Relaxed structures from a DFT study of these cases:
- bis(ethylcyclopentadienyl)ruthenium adsorbed on a full inhibitor layer of (dimethylamino)trimethylsilane (bound by SiMe3(NMe2) + H* → SiC3H9* + C2H7N; 2.5 per nm²) on α-cristobalite SiO2(101) with 4.9 single silanols per nm²
- the reaction O-H* + Ru(EtCp)2 → O-Ru(EtCp)* + EtCpH (Ru(EtCp)2 = bis(ethylcyclopentadienyl)ruthenium) at a full inhibitor layer of (dimethylamino)trimethylsilane (bound by SiMe3(NMe2) + H* → SiC3H9* + C2H7N; 2.5 per nm²) on α-cristobalite SiO2(101) with 4.9 single silanols per nm²
- the reaction O-[C3H9Si]* + Ru(EtCp)2 → O-Ru(EtCp)* + [C3H9Si]EtCp (Ru(EtCp)2 = bis(ethylcyclopentadienyl)ruthenium) at a full inhibitor layer of (dimethylamino)trimethylsilane (bound by SiMe3(NMe2) + H* → SiC3H9* + C2H7N; 2.5 per nm²) on α-cristobalite SiO2(101) with 4.9 single silanols per nm²
- bis(ethylcyclopentadienyl)ruthenium adsorbed on a full inhibitor layer of (dimethylamino)trimethylsilane (bound by SiMe3(NMe2) + H* → SiC3H9* + C2H7N; 2.5 per nm²), less one molecule per cell, on α-cristobalite SiO2(101) with 4.9 single silanols per nm²
- the reaction O-H* + Ru(EtCp)2 → O-Ru(EtCp)* + EtCpH (Ru(EtCp)2 = bis(ethylcyclopentadienyl)ruthenium) at a full inhibitor layer of (dimethylamino)trimethylsilane (bound by SiMe3(NMe2) + H* → SiC3H9* + C2H7N; 2.5 per nm²), less one molecule per cell, on α-cristobalite SiO2(101) with 4.9 single silanols per nm²
- the reaction O-[C3H9Si]* + Ru(EtCp)2 → O-Ru(EtCp)* + [C3H9Si]EtCp (Ru(EtCp)2 = bis(ethylcyclopentadienyl)ruthenium) at a full inhibitor layer of (dimethylamino)trimethylsilane (bound by SiMe3(NMe2) + H* → SiC3H9* + C2H7N; 2.5 per nm²), less one molecule per cell, on α-cristobalite SiO2(101) with 4.9 single silanols per nm²

They can include metastable forms and reference structures, such as a clean host or a free molecule. Learned potentials proposed many of the starting structures, and made any amorphous part.

A slab (C9H40O64Si35), relaxed in r2SCAN+rVV10 with the first 40 atoms held:
148
Lattice="12.8567 0 0 -2.0524 12.6918 0 0 0 25" pbc="T T F"
H 7.08 2.814 6
H 3.353 5.987 6
H -0.375 9.16 6
H 8.755 12.333 6
H 1.73 0.184 6.474
H 10.859 3.357 6.474
H 7.132 6.53 6.474
H 3.405 9.703 6.474
O 5.86 1.102 7.332
O 2.133 4.275 7.332
O 11.262 7.448 7.332
O 7.535 10.621 7.332
Si 6.589 2.542 7.355
Si 2.862 5.715 7.355
Si -0.866 8.888 7.355
Si 8.264 12.061 7.355
Si 2.254 0.295 7.843
O 9.267 0.518 7.774
Si 11.383 3.467 7.843
O 5.539 3.691 7.774
Si 7.656 6.64 7.843
O 1.812 6.864 7.774
Si 3.929 9.813 7.843
O 10.941 10.037 7.774
O 0 2.816 7.898
O 9.129 5.989 7.898
O 5.402 9.162 7.898
O 1.675 12.335 7.898
Si 5.232 0.017 8.345
O 2.383 1.84 8.29
Si 1.505 3.19 8.345
O 11.512 5.013 8.29
Si 10.634 6.363 8.345
O 7.785 8.186 8.29
Si 6.907 9.536 8.345
O 4.058 11.358 8.29
O 7.806 2.577 8.414
O 4.078 5.75 8.414
O 0.351 8.923 8.414
O 9.481 12.096 8.414
Si 9.101 1.72 8.846
Si 5.378 4.896 8.84
Si 1.649 8.066 8.841
O 10.409 2.669 8.867
O 6.682 5.847 8.864
O 2.953 9.019 8.864
Si 10.778 11.237 8.851
O -0.774 12.191 8.865
O 5.247 0.642 9.837
O 10.682 6.98 9.836
O 6.971 10.159 9.832
O 1.555 3.774 9.857
O 8.854 1.155 10.338
O 5.166 4.324 10.329
O 1.434 7.461 10.317
O 10.575 10.652 10.34
O 9.295 5.264 11.247
Si 4.653 0.382 11.315
O 0.169 2.098 11.32
Si 0.952 3.511 11.334
Si 10.066 6.688 11.295
O 5.56 8.48 11.257
Si 6.36 9.883 11.295
O 1.834 11.652 11.312
O 3.656 1.579 11.728
O -0.063 4.716 11.687
O 9.023 7.86 11.667
O 5.336 11.078 11.65
Si 9.434 1.296 11.837
Si 5.731 4.519 11.827
Si 2.007 7.643 11.814
O 10.898 0.632 11.906
O 3.475 6.981 11.936
Si -1.739 10.806 11.858
O 7.188 3.837 11.956
O -0.262 10.169 11.988
O 2.15 9.201 12.207
O 9.561 2.842 12.305
Si 8.711 4.217 12.332
O 5.885 6.071 12.252
Si 4.984 7.414 12.326
O -1.636 12.356 12.298
O 5.855 0.388 12.402
Si 12.405 1.025 12.357
O 11.234 6.688 12.413
O 7.523 9.878 12.417
Si 1.262 10.547 12.354
O 2.101 3.509 12.481
O 8.444 0.511 12.85
O 4.7 3.791 12.824
Si -0.278 5.88 12.793
O 0.992 6.882 12.812
Si 8.84 9.007 12.799
O 10.111 10.005 12.83
Si 5.113 12.214 12.773
Si 3.475 2.733 12.854
O 12.418 1.655 13.836
O 8.804 4.938 13.792
O 5.061 8.078 13.795
O 1.307 11.098 13.876
H 2.159 11.351 14.244
O 4.807 11.544 14.223
O 3.429 2.131 14.342
O -0.506 5.26 14.277
H 8.699 7.372 14.293
O 8.638 8.333 14.258
H 6.522 1.98 14.352
H 5.203 10.686 14.403
H 9.217 4.438 14.504
H 0.203 4.7 14.606
H 8.339 12.093 14.591
H 3.124 5.831 14.772
H 9.544 2.292 15.004
H 6.307 3.547 15.125
H 6.419 5.743 15.076
H 2.336 7.378 15.073
H 9.915 11.525 15.151
Si 11.79 1.302 15.331
C 6.179 2.473 15.263
C 9.114 12.241 15.349
C 3.137 6.718 15.414
Si 4.788 7.577 15.359
H 10.756 3.522 15.475
Si 4.416 2.024 15.678
C 10.396 2.504 15.655
H 3.065 12.354 15.809
C 6.175 6.449 15.873
H 6.833 2.156 16.081
H 7.077 7.027 16.088
H 3.951 9.78 16.17
H 1.338 12.502 16.206
C 4.37 0.276 16.319
H 1.18 0.969 16.277
H 8.678 11.994 16.32
H 2.895 6.403 16.432
C 4.768 9.101 16.426
H 5.712 9.65 16.36
C 0.311 1.573 16.547
H 0.623 2.621 16.545
H 3.71 4.218 16.571
H 10.05 2.441 16.69
H 5.918 5.876 16.767
C 3.775 3.204 16.969
H 2.788 2.916 17.336
H 4.63 0.265 17.381
H 4.638 8.819 17.474
H 0.015 1.316 17.567
H 4.455 3.226 17.825

A slab (C23H58O64RuSi35), relaxed in r2SCAN+rVV10 with the first 40 atoms held:
181
Lattice="12.8567 0 0 -2.0524 12.6918 0 0 0 27.5" pbc="T T F"
H 7.08 2.814 6
H 3.353 5.987 6
H -0.375 9.16 6
H 8.755 12.333 6
H 1.73 0.184 6.474
H 10.859 3.357 6.474
H 7.132 6.53 6.474
H 3.405 9.703 6.474
O 5.86 1.102 7.332
O 2.133 4.275 7.332
O 11.262 7.448 7.332
O 7.535 10.621 7.332
Si 6.589 2.542 7.355
Si 2.862 5.715 7.355
Si -0.866 8.888 7.355
Si 8.264 12.061 7.355
Si 2.254 0.295 7.843
O 9.267 0.518 7.773
Si 11.383 3.467 7.843
O 5.539 3.691 7.773
Si 7.656 6.64 7.843
O 1.812 6.864 7.773
Si 3.929 9.813 7.843
O 10.941 10.037 7.773
O 0 2.816 7.898
O 9.129 5.989 7.898
O 5.402 9.162 7.898
O 1.675 12.335 7.898
Si 5.232 0.017 8.345
O 2.383 1.84 8.29
Si 1.505 3.19 8.345
O 11.512 5.013 8.29
Si 10.634 6.363 8.345
O 7.785 8.186 8.29
Si 6.907 9.536 8.345
O 4.058 11.358 8.29
O 7.806 2.577 8.414
O 4.078 5.75 8.414
O 0.351 8.923 8.414
O 9.481 12.096 8.414
Si 9.107 1.724 8.842
Si 5.383 4.898 8.839
O 10.41 2.676 8.863
O 6.682 5.853 8.863
Si 1.645 8.063 8.857
O 2.951 9.016 8.864
Si 10.778 11.237 8.853
O -0.773 12.191 8.864
O 5.22 0.627 9.847
O 10.682 7.068 9.78
O 6.956 10.16 9.832
O 1.513 3.72 9.885
O 8.894 1.166 10.336
O 5.221 4.33 10.336
O 10.566 10.655 10.341
O 1.439 7.476 10.352
O 9.378 5.282 11.165
Si 10.041 6.757 11.211
O 5.415 8.559 11.228
Si 4.605 0.404 11.323
Si 6.291 9.914 11.275
Si 0.953 3.523 11.397
O 1.743 11.697 11.354
O 0.153 2.138 11.549
O 8.928 7.871 11.554
O 5.333 11.16 11.618
O 3.667 1.649 11.738
O -0.046 4.767 11.704
Si 9.462 1.349 11.837
Si 5.771 4.606 11.829
Si 1.953 7.67 11.878
Si 11.069 10.815 11.872
O 10.899 0.663 11.996
O 7.243 3.983 12.041
O -0.321 10.156 12.035
O 3.42 7.015 12.059
O 5.877 6.173 12.197
O 2.09 9.236 12.249
O 9.596 2.902 12.27
Si 8.796 4.3 12.32
O 11.233 6.865 12.285
Si 4.942 7.484 12.341
O -1.67 12.344 12.337
O 5.795 0.385 12.419
O 7.439 9.837 12.414
Si 1.191 10.578 12.395
O 2.15 3.581 12.502
Si 12.392 1.026 12.577
Si -0.374 5.955 12.746
Si 8.774 8.972 12.731
O 8.396 0.609 12.807
O 4.745 3.879 12.825
O 10.024 9.991 12.8
Si 5.098 12.278 12.755
Si 3.529 2.812 12.863
O 0.928 6.91 12.886
H 8.194 11.724 13.679
O 8.984 5.042 13.763
O 5.131 8.149 13.795
O 1.231 11.131 13.921
H 6.695 2.018 14.011
O 12.425 1.49 14.097
H 9.907 5.101 14.067
O 11.898 5.338 14.143
H 8.577 7.254 14.12
O 8.643 8.218 14.162
O 4.83 11.624 14.218
H 2.074 11.429 14.275
O 3.593 2.218 14.366
H -0.508 4.568 14.507
H 5.489 11.019 14.57
C 8.245 11.85 14.745
H 0.955 3.494 14.88
C 6.476 2.436 14.99
H 6.711 3.501 14.953
H 3.081 6.299 15.048
H 9.146 1.031 15.099
H 6.325 5.692 15.144
Si 5.009 7.787 15.407
H 2.542 7.927 15.436
H 9.574 10.153 15.396
C 9.718 0.206 15.497
H 1.561 1.074 15.459
H 1.09 5.177 15.506
Si 4.734 2.14 15.582
Ru 11.858 0.281 15.683
H 7.155 1.976 15.716
C 1.278 4.123 15.716
C 3.281 7.161 15.689
C 9.005 11.031 15.66
H 2.356 4 15.771
H 3.16 12.424 15.823
C 6.292 6.517 15.86
H 7.282 6.975 15.89
H 6.308 9.777 16.12
H 4.558 10.088 16.282
H 3.573 0.092 16.416
C 4.601 0.455 16.369
C 1.043 0.879 16.389
H 11.113 2.947 16.362
H 4.428 4.465 16.41
C 5.342 9.336 16.39
H -1.06 11.362 16.386
H 3.111 6.854 16.724
H 6.092 6.094 16.848
C 10.085 0.043 16.886
C 4.492 3.478 16.872
H 11.152 4.641 16.88
C -1.291 12.292 16.895
C 8.799 11.543 16.978
C 11.47 3.627 17.142
Si 0.472 3.572 17.302
H 4.992 0.491 17.391
H 3.641 3.362 17.541
H 5.396 3.474 17.49
H 5.404 9.082 17.453
C 1.173 1.826 17.568
H 2.249 2.061 17.636
H 7.514 0.124 17.724
H 9.345 1.86 17.688
H 9.213 11.143 17.889
C 9.543 0.84 18.021
H 10.979 3.357 18.079
C -1.416 12.393 18.347
H 0.635 5.751 18.416
C 8.243 0.207 18.532
C 0.993 4.749 18.668
H 10.283 0.896 18.825
C 0.843 0.971 18.754
H 2.079 4.809 18.764
H 6.37 11.894 18.918
H -1.636 11.561 19.005
H 7.804 0.809 19.33
H 0.582 4.49 19.645
H 2.535 2.793 20.015
C 0.815 1.465 20.161
H 0.081 2.275 20.259
H 2.92 1.169 20.583
C 2.181 1.97 20.636
H 0.476 0.658 20.816
H 2.133 2.326 21.666

A slab (C13H40O64RuSi34), relaxed in r2SCAN+rVV10 with the first 40 atoms held:
152
Lattice="12.8567 0 0 -2.0524 12.6918 0 0 0 27.5" pbc="T T F"
H 7.08 2.814 6
H 3.353 5.987 6
H -0.375 9.16 6
H 8.755 12.333 6
H 1.73 0.184 6.474
H 10.859 3.357 6.474
H 7.132 6.53 6.474
H 3.405 9.703 6.474
O 5.86 1.102 7.332
O 2.133 4.275 7.332
O 11.262 7.448 7.332
O 7.535 10.621 7.332
Si 6.589 2.542 7.355
Si 2.862 5.715 7.355
Si -0.866 8.888 7.355
Si 8.264 12.061 7.355
Si 2.254 0.295 7.843
O 9.267 0.518 7.773
Si 11.383 3.467 7.843
O 5.539 3.691 7.773
Si 7.656 6.64 7.843
O 1.812 6.864 7.773
Si 3.929 9.813 7.843
O 10.941 10.037 7.773
O 0 2.816 7.898
O 9.129 5.989 7.898
O 5.402 9.162 7.898
O 1.675 12.335 7.898
Si 5.232 0.017 8.345
O 2.383 1.84 8.29
Si 1.505 3.19 8.345
O 11.512 5.013 8.29
Si 10.634 6.363 8.345
O 7.785 8.186 8.29
Si 6.907 9.536 8.345
O 4.058 11.358 8.29
O 7.806 2.577 8.414
O 4.078 5.75 8.414
O 0.351 8.923 8.414
O 9.481 12.096 8.414
Si 9.098 1.719 8.848
Si 5.381 4.895 8.845
O 10.41 2.665 8.866
O 6.681 5.852 8.863
Si 1.645 8.061 8.85
O 2.951 9.015 8.867
Si 10.781 11.245 8.856
O -0.767 12.189 8.863
O 5.241 0.617 9.843
O 1.583 3.8 9.837
O 10.676 6.995 9.827
O 6.949 10.15 9.839
O 8.821 1.161 10.336
O 5.213 4.32 10.342
O 1.399 7.461 10.328
O 10.587 10.746 10.383
O 0.237 2.02 11.206
O 9.296 5.213 11.181
O 5.457 8.489 11.22
Si 4.651 0.373 11.323
Si 0.952 3.472 11.283
Si 10.034 6.652 11.261
Si 6.296 9.869 11.285
O 1.86 11.624 11.375
O -0.134 4.625 11.611
O 8.957 7.795 11.633
O 3.635 1.571 11.687
O 5.303 11.083 11.655
O 10.91 0.682 11.824
Si 9.428 1.3 11.829
Si 5.714 4.543 11.862
Si 1.919 7.591 11.853
Si 11.064 10.82 11.927
O 3.401 6.962 11.977
O 7.179 3.911 12.103
O -0.301 10.24 12.082
O 9.544 2.841 12.301
O 5.824 6.105 12.26
Si 4.908 7.436 12.322
O 2.034 9.142 12.286
O 5.864 0.432 12.397
Si 12.381 1.115 12.35
O 2.081 3.511 12.439
Si 8.734 4.233 12.35
O 11.198 6.647 12.383
O 7.453 9.808 12.417
Si 1.245 10.546 12.425
O -1.756 12.342 12.536
Si -0.355 5.755 12.75
O 8.468 0.483 12.846
Si 3.445 2.722 12.816
O 4.667 3.786 12.82
O 0.917 6.758 12.818
Si 8.774 8.935 12.767
O 10.045 9.928 12.797
Si 5.104 12.233 12.773
O 12.467 1.751 13.806
O 8.941 4.972 13.795
O 5.008 8.142 13.767
O 1.345 11.106 13.943
H 9.843 4.939 14.146
H -0.46 4.069 14.209
O -0.682 5.013 14.162
H 8.605 7.289 14.242
O 8.608 8.253 14.229
O 4.759 11.572 14.222
O 3.372 2.063 14.273
H 2.214 11.379 14.26
H 5.194 10.74 14.432
Ru 10.658 12.676 14.853
H 6.421 1.564 15.001
H 6.22 3.318 15.008
H 5.363 5.346 15.025
H 2.568 6.689 15.062
H 8.304 11.136 15.063
Si 4.802 7.719 15.364
H 2.428 8.411 15.405
H 10.643 9.822 15.351
C 5.969 2.4 15.54
H 6.801 6.258 15.471
C 9.155 11.472 15.64
Si 4.14 2.119 15.743
C 5.735 6.142 15.673
C 2.98 7.503 15.665
C 10.394 10.769 15.803
H 6.517 9.36 16.056
H 2.936 0.024 16.198
H 3.444 4.445 16.215
H 2.631 12.456 16.254
C 11.298 0.021 16.366
H 10.531 0.781 16.421
C 5.506 9.107 16.387
H 4.888 10.008 16.374
C 3.882 0.452 16.534
H 6.445 2.445 16.525
C -1.602 11.582 16.581
C 3.323 3.482 16.717
H 5.624 5.804 16.707
H 2.772 7.274 16.714
H 2.25 3.299 16.814
H -0.582 11.343 16.839
C 12.612 0.111 16.936
H 5.58 8.795 17.432
H -0.192 2.147 17.525
H 3.872 0.512 17.625
H 1.347 1.31 17.65
H 3.744 3.574 17.721
C 0.273 1.2 17.813
C 0.005 0.912 19.293
H 11.791 0.816 19.482
H -1.57 12.671 19.598
H 0.393 1.715 19.921
